Relaxed crystal structures

RbCuS (Pnma), relaxed in r2SCAN+rVV10:
{"group": "Pnma", "cell": {"a": 11.149, "b": 5.289, "c": 6.466}, "sites": [["Rb", "4c", 0.1588, 0.25, 0.4801], ["Cu", "4a", 0, 0, 0], ["S", "4c", 0.4187, 0.25, 0.7185]]}

RbCuSe (Cmcm), relaxed in r2SCAN+rVV10:
{"group": "Cmcm", "cell": {"a": 6.83, "b": 8.29, "c": 6.242}, "sites": [["Rb", "4c", 0, 0.6287, 0.25], ["Cu", "4a", 0, 0, 0], ["Se", "4c", 0, 0.1965, 0.25]]}

RbCuSe (Cmcm), relaxed in r2SCAN+rVV10:
{"group": "Cmcm", "cell": {"a": 6.817, "b": 11.276, "c": 5.469}, "sites": [["Rb", "4c", 0, 0.671, 0.25], ["Cu", "4a", 0, 0, 0], ["Se", "4c", 0, 0.1589, 0.25]]}

Rb2Cu2TiSe4 (C222), relaxed in r2SCAN+rVV10:
{"group": "C222", "cell": {"a": 5.755, "b": 13.65, "c": 5.753}, "sites": [["Rb", "4k", 0.25, 0.25, 0.7415], ["Ti", "2a", 0, 0, 0], ["Cu", "2b", 0, 0.5, 0], ["Cu", "2d", 0, 0, 0.5], ["Se", "8l", 0.2439, 0.0995, 0.2431]]}

Rb2Cu2ZrSe4 (C222), relaxed in r2SCAN+rVV10:
{"group": "C222", "cell": {"a": 5.86, "b": 13.794, "c": 5.862}, "sites": [["Rb", "4k", 0.25, 0.25, 0.7431], ["Zr", "2a", 0, 0, 0], ["Cu", "2b", 0, 0.5, 0], ["Cu", "2d", 0, 0, 0.5], ["Se", "8l", 0.2547, 0.1008, 0.254]]}

Rb2Cu2SiSe4 (C222), relaxed in r2SCAN+rVV10:
{"group": "C222", "cell": {"a": 5.969, "b": 13.139, "c": 5.867}, "sites": [["Rb", "4k", 0.25, 0.25, 0.7384], ["Si", "2a", 0, 0, 0], ["Cu", "2b", 0, 0.5, 0], ["Cu", "2d", 0, 0, 0.5], ["Se", "8l", 0.227, 0.0984, 0.2259]]}

Rb2Cu2TiSe4 (P42/nnm), relaxed in r2SCAN+rVV10:
{"group": "P4_2/nnm", "origin": 1, "cell": {"a": 5.75, "c": 13.688}, "sites": [["Rb", "4f", 0.75, 0.75, 0.75], ["Ti", "2a", 0, 0, 0], ["Cu", "4c", 0, 0.5, 0], ["Se", "8m", 0.2439, 0.2439, 0.0992]]}

Rb2Cu2TiSe4 (Ibam), relaxed in r2SCAN+rVV10:
{"group": "Ibam", "cell": {"a": 5.661, "b": 11.424, "c": 13.938}, "sites": [["Rb", "8j", 0.2352, 0.129, 0], ["Ti", "4b", 0.5, 0, 0.25], ["Cu", "8g", 0, 0.2492, 0.25], ["Se", "16k", 0.2386, 0.3766, 0.1491]]}
